Relaxed structures: P63/mcm Sc5Si3(0001) on P63mc ZnS(0001)A [4H polytype]

1 cell of Sc5Si3(0001) on 4 of ZnS(0001)A, with [2-1-10] along [11-20]; the film is strained by −3.7% and −3.7% in the plane and +1.8% along its normal. The learned potential PET-MAD placed the film on the substrate, for up to three pairs of terminations. DFT then relaxed up to 6 Å on each side of the interface, with the rest of the substrate held and the rest of the film rigid, and the same atoms of each slab alone.

The interface (32 S, 20 Sc, 12 Si and 32 Zn atoms), relaxed in r2SCAN+rVV10:
96
Lattice="7.5918 0 0 -3.7959 6.5747 0 0 0 48" pbc="T T F"
S -1.9 3.336 6.601
S -3.764 6.56 6.599
S -0.039 6.561 6.602
Zn -0.384 1.977 7.53
Zn 4.178 1.977 7.53
Zn -1.901 5.486 7.488
Zn 1.894 5.923 7.532
S 0.001 2.197 9.801
S 3.793 2.196 9.802
S -1.899 5.483 9.842
S 1.897 5.48 9.803
Zn -1.899 3.304 10.594
Zn 1.897 3.291 10.579
Zn -3.784 6.572 10.594
Zn -0.013 6.571 10.594
S 0 0 12.918
S 3.796 0 12.918
S -1.898 3.287 12.918
S 1.898 3.287 12.918
Zn 1.898 1.096 13.697
Zn 5.694 1.096 13.697
Zn 0 4.383 13.697
Zn 3.796 4.383 13.697
S 1.898 1.096 16.027
S 5.694 1.096 16.027
S 0 4.383 16.027
S 3.796 4.383 16.027
Zn 0 0 16.807
Zn 3.796 0 16.807
Zn -1.898 3.287 16.807
Zn 1.898 3.287 16.807
S 0 0 19.13
S 3.796 0 19.13
S -1.898 3.287 19.13
S 1.898 3.287 19.13
Zn 0 2.192 19.909
Zn 3.796 2.192 19.909
Zn -1.898 5.479 19.909
Zn 1.898 5.479 19.909
S 0 2.192 22.24
S 3.796 2.192 22.24
S -1.898 5.479 22.24
S 1.898 5.479 22.24
Zn 0 0 23.019
Zn 3.796 0 23.019
Zn -1.898 3.287 23.019
Zn 1.898 3.287 23.019
S -0.026 0.055 25.34
S -1.861 3.275 25.346
S 2.016 3.297 25.346
S 0.002 6.568 25.339
Zn 0.066 4.351 26.028
Zn 1.897 1.088 26.117
Zn 3.912 4.472 26.146
Zn 5.658 1.1 26.186
S 0.276 4.339 28.323
S 1.857 1.073 28.423
S 4.133 4.608 28.473
S 5.52 1.101 28.553
Zn 2.271 3.31 28.861
Zn 7.442 0.184 29.48
Zn -0.29 6.279 29.465
Zn -0.995 3.062 29.709
Sc 5.019 1.341 31.094
S 2.917 3.047 31.106
Sc -2.683 4.788 31.06
Si -0.192 0.393 32.107
Si -0.216 5.756 32.061
Sc -0.486 3.095 32.724
Sc 2.258 1.444 32.897
Sc 2.246 4.698 32.889
Si 4.489 3.073 33.259
Sc 5.112 0.648 34.034
Sc -2.436 5.481 34.024
Si -1.747 3.068 35.331
Si 2.852 0.448 35.648
Si 2.855 5.688 35.625
Sc 0.404 1.495 35.725
Sc 3.141 3.067 35.704
Sc 0.405 4.636 35.729
Sc 5.132 0.876 37.121
Sc -2.459 5.259 37.12
Si -0.169 0.461 38.585
Sc 2.255 1.48 38.563
Sc -0.497 3.07 38.562
Si 4.349 3.069 38.593
Sc 2.256 4.658 38.566
Si -0.169 5.676 38.592
Sc 5.134 0.874 40.118
Sc -2.46 5.263 40.117
Si 2.796 0.545 41.341
Si -1.576 3.069 41.334
Si 2.794 5.59 41.347
Sc 0.362 1.38 41.407
Sc 3.289 3.067 41.419
Sc 0.362 4.758 41.416

The slab of P63mc ZnS(0001)A [4H polytype] alone (32 S and 32 Zn atoms), relaxed in r2SCAN+rVV10:
64
Lattice="7.5918 0 0 -3.7959 6.5747 0 0 0 38.4" pbc="T T F"
S -1.9 3.336 6.92
S -3.764 6.56 6.918
S -0.039 6.561 6.92
Zn -0.384 1.977 7.849
Zn 4.178 1.977 7.849
Zn -1.901 5.486 7.807
Zn 1.894 5.923 7.851
S 0.001 2.197 10.12
S 3.793 2.196 10.12
S 1.897 5.48 10.122
S -1.899 5.483 10.161
Zn -1.899 3.304 10.913
Zn 1.897 3.291 10.898
Zn -3.784 6.572 10.913
Zn -0.013 6.571 10.913
S 0 0 13.237
S 3.796 0 13.237
S -1.898 3.287 13.237
S 1.898 3.287 13.237
Zn 1.898 1.096 14.016
Zn 5.694 1.096 14.016
Zn 0 4.383 14.016
Zn 3.796 4.383 14.016
S 1.898 1.096 16.346
S 5.694 1.096 16.346
S 0 4.383 16.346
S 3.796 4.383 16.346
Zn 0 0 17.126
Zn 3.796 0 17.126
Zn -1.898 3.287 17.126
Zn 1.898 3.287 17.126
S 0 0 19.449
S 3.796 0 19.449
S -1.898 3.287 19.449
S 1.898 3.287 19.449
Zn 0 2.192 20.228
Zn 3.796 2.192 20.228
Zn -1.898 5.479 20.228
Zn 1.898 5.479 20.228
S 0 2.192 22.559
S 3.796 2.192 22.559
S -1.898 5.479 22.559
S 1.898 5.479 22.559
Zn 0 0 23.338
Zn 3.796 0 23.338
Zn -1.898 3.287 23.338
Zn 1.898 3.287 23.338
S 0.057 6.54 25.627
S 1.926 3.316 25.655
S 5.624 3.326 25.713
S 3.783 6.532 25.655
Zn 1.914 1.084 26.245
Zn 5.735 1.119 26.428
Zn -0.002 4.333 26.429
Zn 3.729 4.419 26.703
S 1.97 1.05 28.5
S 5.779 1.097 28.782
S 0.039 4.305 28.783
Zn 0.052 6.543 28.907
S 3.644 4.467 29.128
Zn 5.604 3.337 29.189
Zn 0.211 0.288 29.902
Zn 1.748 2.954 29.902
S 0.672 1.798 31.498

The strained slab of P63/mcm Sc5Si3(0001) alone (20 Sc and 12 Si atoms), relaxed in r2SCAN+rVV10:
32
Lattice="7.5918 0 0 -3.7959 6.5747 0 0 0 24" pbc="T T F"
Sc 5.168 0.886 6.831
Sc -2.433 5.278 6.831
Si -0.149 0.455 8.185
Si 4.404 3.082 8.173
Si -0.15 5.71 8.178
Sc 2.307 1.456 8.573
Sc -0.51 3.082 8.572
Sc 2.307 4.709 8.569
Sc 5.164 0.893 9.802
Sc -2.428 5.273 9.801
Si 2.879 0.467 11.308
Si -1.653 3.083 11.309
Si 2.878 5.699 11.307
Sc 0.455 1.502 11.39
Sc 3.193 3.083 11.392
Sc 0.456 4.663 11.39
Sc 5.162 0.89 12.827
Sc -2.428 5.273 12.825
Si -0.138 0.474 14.291
Sc 2.286 1.494 14.269
Sc -0.466 3.084 14.268
Si 4.38 3.083 14.299
Sc 2.287 4.672 14.271
Si -0.138 5.691 14.298
Sc 5.165 0.888 15.824
Sc -2.43 5.277 15.823
Si 2.826 0.559 17.047
Si -1.546 3.083 17.039
Sc 0.393 1.394 17.113
Sc 3.319 3.081 17.125
Sc 0.393 4.772 17.121
Si 2.825 5.604 17.053

The interface (32 S, 20 Sc, 12 Si and 32 Zn atoms), relaxed in r2SCAN+rVV10:
96
Lattice="7.5918 0 0 -3.7959 6.5747 0 0 0 48" pbc="T T F"
S 3.794 2.159 6.596
S -1.864 5.505 6.599
S 1.863 5.505 6.599
Zn 3.795 0.009 7.476
Zn 2.279 3.515 7.532
Zn 5.309 3.516 7.53
Zn 3.794 6.139 7.531
S -0.002 0.02 9.795
S 3.795 0.003 9.822
S -1.886 3.282 9.794
S 1.881 3.282 9.794
Zn 1.915 1.089 10.58
Zn 5.675 1.089 10.579
Zn -0.002 4.406 10.579
Zn 3.793 4.386 10.591
S 1.898 1.096 12.912
S 5.694 1.096 12.912
S 0 4.383 12.912
S 3.796 4.383 12.912
Zn 0 0 13.691
Zn 3.796 0 13.691
Zn -1.898 3.287 13.691
Zn 1.898 3.287 13.691
S 0 0 16.014
S 3.796 0 16.014
S -1.898 3.287 16.014
S 1.898 3.287 16.014
Zn 0 2.192 16.794
Zn 3.796 2.192 16.794
Zn -1.898 5.479 16.794
Zn 1.898 5.479 16.794
S 0 2.192 19.124
S 3.796 2.192 19.124
S -1.898 5.479 19.124
S 1.898 5.479 19.124
Zn 0 0 19.904
Zn 3.796 0 19.904
Zn -1.898 3.287 19.904
Zn 1.898 3.287 19.904
S 0 0 22.227
S 3.796 0 22.227
S -1.898 3.287 22.227
S 1.898 3.287 22.227
Zn 1.898 1.096 23.006
Zn 5.694 1.096 23.006
Zn 0 4.383 23.006
Zn 3.796 4.383 23.006
S 1.96 1.084 25.334
S 5.653 1.132 25.344
S 3.751 4.437 25.302
S -0.03 4.339 25.369
Zn 0.008 0.058 26.018
Zn 1.917 3.278 26.112
Zn 5.589 3.328 26.146
Zn 0.03 6.516 26.172
S -0.045 0.215 28.315
S 1.993 3.223 28.414
S 5.393 3.417 28.474
S 0.132 6.381 28.547
Zn -0.145 2.453 28.861
Zn 3.758 1.923 29.476
Zn 2.356 5.331 29.462
Zn -2.092 6.285 29.681
S -0.239 3.131 31.106
Sc 4.847 3.988 31.062
Sc 0.182 5.814 31.09
Si 3.609 1.772 32.109
Si 2.773 5.644 32.057
Sc 1.418 0.163 32.715
Sc 6.256 1.731 32.891
Sc 1.475 3.37 32.899
Si -1.049 4.486 33.26
Sc 4.123 3.86 34.023
Sc 0.738 6.237 34.034
Si -1.723 5.663 35.328
Si 5.096 1.762 35.624
Si 2.043 4.38 35.65
Sc 7.232 0.168 35.728
Sc 2.361 1.737 35.721
Sc -0.369 3.323 35.704
Sc 4.328 3.95 37.118
Sc 0.531 6.141 37.12
Sc 1.45 0.171 38.562
Si 3.544 1.76 38.592
Sc 6.29 1.76 38.561
Sc 1.451 3.349 38.564
Si -0.974 4.367 38.591
Si 2.822 5.726 38.584
Sc 4.326 3.953 40.116
Sc 0.533 6.139 40.117
Si 5.21 1.759 41.333
Si 1.989 4.28 41.346
Si -1.805 5.81 41.34
Sc 7.149 0.071 41.406
Sc 2.484 1.758 41.418
Sc -0.443 3.448 41.414

The slab of P63mc ZnS(0001)A [4H polytype] alone (32 S and 32 Zn atoms), relaxed in r2SCAN+rVV10:
64
Lattice="7.5918 0 0 -3.7959 6.5747 0 0 0 38.4" pbc="T T F"
S 3.794 2.159 7.082
S -1.864 5.505 7.084
S 1.863 5.505 7.084
Zn 3.795 0.009 7.961
Zn 2.279 3.515 8.017
Zn 5.309 3.516 8.015
Zn 3.794 6.139 8.016
S -0.002 0.02 10.28
S 3.795 0.003 10.307
S -1.886 3.282 10.28
S 1.881 3.282 10.28
Zn 1.915 1.089 11.065
Zn 5.675 1.089 11.064
Zn -0.002 4.406 11.064
Zn 3.793 4.386 11.077
S 1.898 1.096 13.397
S 5.694 1.096 13.397
S 0 4.383 13.397
S 3.796 4.383 13.397
Zn 0 0 14.177
Zn 3.796 0 14.177
Zn -1.898 3.287 14.177
Zn 1.898 3.287 14.177
S 0 0 16.5
S 3.796 0 16.5
S -1.898 3.287 16.5
S 1.898 3.287 16.5
Zn 0 2.192 17.279
Zn 3.796 2.192 17.279
Zn -1.898 5.479 17.279
Zn 1.898 5.479 17.279
S 0 2.192 19.61
S 3.796 2.192 19.61
S -1.898 5.479 19.61
S 1.898 5.479 19.61
Zn 0 0 20.389
Zn 3.796 0 20.389
Zn -1.898 3.287 20.389
Zn 1.898 3.287 20.389
S 0 0 22.712
S 3.796 0 22.712
S -1.898 3.287 22.712
S 1.898 3.287 22.712
Zn 1.898 1.096 23.491
Zn 5.694 1.096 23.491
Zn 0 4.383 23.491
Zn 3.796 4.383 23.491
S 1.835 1.056 25.837
S 5.762 1.056 25.836
S 0.002 4.381 25.776
S 3.798 4.456 25.837
Zn 3.798 0.011 26.478
Zn 1.912 3.279 26.478
Zn 5.685 3.279 26.478
Zn -3.793 6.572 26.965
S -1.891 3.282 28.785
S 1.906 3.282 28.785
S 0.007 6.57 28.785
Zn 3.803 2.186 29.006
S -3.788 6.57 29.424
Zn 0.007 2.455 29.901
Zn -1.658 5.339 29.901
Zn 1.673 5.34 29.901
S 0.009 4.378 31.343

The interface (32 S, 20 Sc, 12 Si and 32 Zn atoms), relaxed in r2SCAN+rVV10:
96
Lattice="7.5918 0 0 -3.7959 6.5747 0 0 0 50.4" pbc="T T F"
S -1.9 3.336 7.289
S -3.764 6.56 7.288
S -0.039 6.561 7.29
Zn -0.384 1.977 8.218
Zn 4.178 1.977 8.219
Zn -1.901 5.486 8.176
Zn 1.894 5.923 8.22
S 0.001 2.197 10.49
S 3.793 2.196 10.49
S -1.899 5.483 10.531
S 1.897 5.48 10.491
Zn -1.899 3.304 11.283
Zn 1.897 3.291 11.268
Zn -3.784 6.572 11.283
Zn -0.013 6.571 11.283
S 0 0 13.606
S 3.796 0 13.606
S -1.898 3.287 13.606
S 1.898 3.287 13.606
Zn 1.898 1.096 14.385
Zn 5.694 1.096 14.385
Zn 0 4.383 14.385
Zn 3.796 4.383 14.385
S 1.898 1.096 16.716
S 5.694 1.096 16.716
S 0 4.383 16.716
S 3.796 4.383 16.716
Zn 0 0 17.496
Zn 3.796 0 17.496
Zn -1.898 3.287 17.496
Zn 1.898 3.287 17.496
S 0 0 19.819
S 3.796 0 19.819
S -1.898 3.287 19.819
S 1.898 3.287 19.819
Zn 0 2.192 20.598
Zn 3.796 2.192 20.598
Zn -1.898 5.479 20.598
Zn 1.898 5.479 20.598
S 0 2.192 22.929
S 3.796 2.192 22.929
S -1.898 5.479 22.929
S 1.898 5.479 22.929
Zn 0 0 23.708
Zn 3.796 0 23.708
Zn -1.898 3.287 23.708
Zn 1.898 3.287 23.708
S 3.799 0.007 26.015
S 5.701 3.27 26.014
S 3.781 6.563 26.015
S 1.896 3.278 26.083
Zn 1.879 1.034 26.821
Zn 5.694 1.088 26.785
Zn -0.038 4.416 26.817
Zn 3.847 4.385 26.82
S 2.007 0.954 29.13
S 5.698 1.082 29.139
S -0.17 4.337 29.124
S 3.845 4.529 29.129
Zn 1.892 3.275 29.306
Zn 0.005 0.876 30.376
Zn 4.918 2.833 30.36
Zn 0.743 6.125 30.353
Sc -1.906 5.457 31.057
S 1.887 3.265 31.574
Si 5.025 3.264 32.743
Si 0.324 5.977 32.737
Si 0.326 0.547 32.757
Sc 2.825 1.673 33.156
Sc 0.047 3.248 33.163
Sc 2.8 4.864 33.164
Sc 5.68 1.071 34.261
Sc -1.897 5.451 34.27
Si 3.399 0.646 35.837
Si -1.128 3.261 35.836
Si 3.403 5.875 35.831
Sc 0.978 1.678 35.953
Sc 3.716 3.263 35.961
Sc 0.976 4.842 35.962
Sc 5.687 1.068 37.345
Sc -1.905 5.453 37.343
Si 0.405 0.648 38.807
Sc 2.809 1.681 38.771
Sc 0.064 3.258 38.762
Si 4.896 3.28 38.808
Sc 2.801 4.847 38.767
Si 0.372 5.856 38.813
Sc 5.692 1.073 40.226
Sc -1.91 5.45 40.384
Sc 0.984 1.632 41.565
Sc 3.751 3.289 41.571
Sc 0.934 4.856 41.555
Si 3.46 0.68 41.775
Si -1.129 3.191 41.798
Si 3.339 5.908 41.794
Sc 5.679 1.071 43.17

The strained slab of P63/mcm Sc5Si3(0001) alone (20 Sc and 12 Si atoms), relaxed in r2SCAN+rVV10:
32
Lattice="7.5918 0 0 -3.7959 6.5747 0 0 0 25.6" pbc="T T F"
Sc -1.907 5.45 6.939
Si 0.423 0.624 8.283
Si 4.9 3.303 8.276
Si 0.342 5.842 8.283
Sc 2.847 1.641 8.568
Sc 0.012 3.234 8.566
Sc 2.808 4.894 8.564
Sc 5.685 1.068 9.739
Sc -1.909 5.444 9.873
Si 3.41 0.65 11.304
Si -1.13 3.239 11.309
Si 3.383 5.878 11.304
Sc 0.977 1.667 11.361
Sc 3.718 3.26 11.362
Sc 0.969 4.84 11.358
Sc 5.683 1.063 12.807
Sc -1.908 5.448 12.805
Sc 2.805 1.675 14.233
Sc 0.06 3.253 14.224
Sc 2.797 4.842 14.229
Si 0.402 0.643 14.269
Si 4.892 3.275 14.27
Si 0.368 5.851 14.275
Sc 5.688 1.067 15.688
Sc -1.914 5.445 15.845
Sc 0.981 1.627 17.026
Sc 3.747 3.284 17.033
Sc 0.93 4.851 17.017
Si 3.457 0.675 17.236
Si -1.132 3.186 17.26
Si 3.335 5.903 17.256
Sc 5.675 1.066 18.632
